Relaxed crystal structures

VFe2Ir (F-43m), relaxed in r2SCAN:
{"group": "F-43m", "cell": {"a": 5.907}, "sites": [["Fe", "4a", 0, 0, 0], ["V", "4b", 0.5, 0.5, 0.5], ["Fe", "4c", 0.25, 0.25, 0.25], ["Ir", "4d", 0.75, 0.75, 0.75]]}

VFe2Ir (P4/mmm), relaxed in r2SCAN:
{"group": "P4/mmm", "cell": {"a": 3.707, "c": 3.738}, "sites": [["V", "1a", 0, 0, 0], ["Fe", "2e", 0, 0.5, 0.5], ["Ir", "1c", 0.5, 0.5, 0]]}
